Relaxed structures from a DFT study of a free-standing (0001) film of 3 cation layers cut from wurtzite (P63mc) GaN; bare, faces named by its polarization as cut

They can include metastable forms, forms that only their symmetry keeps from distorting, and reference structures, such as a clean host or a free molecule. Many lattices were held, and may come from another functional. Learned potentials proposed many of the starting structures, and made any amorphous part.

A film (3 Ga and 3 N atoms), relaxed in r2SCAN+rVV10:
6
Lattice="3.1847 0 0 1.5923 2.758 0 0 0 19" pbc="T T F"
Ga 1.598 0.921 7.045
N 3.19 1.84 6.995
N 1.598 0.921 9.5
Ga 3.19 1.841 9.5
Ga 1.598 0.922 11.955
N 3.19 1.841 12.005
